Relaxed point defects in Al4Si (I4/m)

Each is one defect in a periodic cell, named by the atoms that it adds and removes. Nearby atoms may have rearranged, and its site needn't be the most stable one. Unless it was free, the lattice is the bulk crystal's, which may come from another functional.

One interstitial B atom (Al60BSi15), relaxed in r2SCAN with the lattice free:
76
Lattice="-3.0835 -9.2507 6.1246 9.2507 -3.0836 6.1245 3.0836 9.2506 6.1247" pbc="T T T"
Al 0.644 -1.862 2.046
Al 1.825 0.625 2.034
Al 1.233 -3.713 4.083
Al 4.937 -2.452 4.056
Al 2.475 -1.237 4.094
Si 0.032 -0.023 4.083
Al 3.727 1.209 4.056
Al 1.254 2.429 4.09
Al 2.465 4.913 4.083
B 6.162 -0.016 5.306
Al -1.885 -6.818 6.135
Al 1.829 -5.501 6.099
Al -0.667 -4.338 6.131
Al 5.528 -4.303 6.135
Si 3.115 -3.081 6.11
Al 0.657 -1.862 6.131
Al 1.875 0.618 6.135
Si 3.097 3.031 6.11
Al 4.317 5.489 6.131
Al 6.811 -1.88 6.215
Al 4.298 -0.665 6.215
Al 5.513 1.848 6.215
Al 2.408 -7.328 8.064
Si -0.02 -6.187 8.191
Si 6.158 -6.168 8.191
Al 3.72 -4.93 8.159
Al 1.233 -3.749 8.17
Al 7.409 -3.742 8.198
Al 4.935 -2.463 8.22
Al 2.436 -1.263 8.198
Al 8.608 -1.243 8.22
Si 0.01 -0.013 8.191
Al 3.716 1.21 8.22
Al 1.249 2.426 8.159
Al 7.389 2.43 8.22
Al 4.916 3.71 8.198
Al 2.429 4.913 8.171
Si 6.166 6.136 8.191
Si 6.162 -0.016 8.414
Si 3.079 -9.267 9.499
Al 6.766 -8.046 10.219
Al 4.304 -6.832 10.181
Al 1.858 -5.58 10.219
Al 8.008 -5.57 10.207
Al 5.524 -4.359 10.214
Si 3.072 -3.137 10.207
Al 0.609 -1.862 10.208
Al 1.82 0.622 10.214
Si 3.041 3.073 10.207
Si 9.252 3.105 10.207
Al 6.8 4.326 10.214
Al 6.804 -1.887 10.26
Al 4.291 -0.658 10.26
Al 8.033 0.625 10.26
Al 5.521 1.854 10.26
Si 6.143 -12.315 12.235
Si 6.126 -6.202 12.235
Al 7.412 -3.782 12.223
Al 4.906 -2.503 12.238
Al 2.397 -1.266 12.224
Al 8.649 -1.273 12.238
Si 6.162 -0.016 12.227
Al 3.676 1.24 12.238
Al 9.928 1.233 12.223
Al 7.419 2.47 12.238
Al 4.943 -8.618 12.34
Al 3.713 -4.98 12.26
Al 11.091 3.729 12.255
Al 6.833 -1.955 14.189
Al 4.223 -0.687 14.189
Al 8.101 0.655 14.189
Al 6.805 -8.021 14.322
Al 8.008 -5.534 14.295
Al 5.521 -4.354 14.283
Al 7.383 -3.704 16.343
Al 8.598 -1.241 16.306
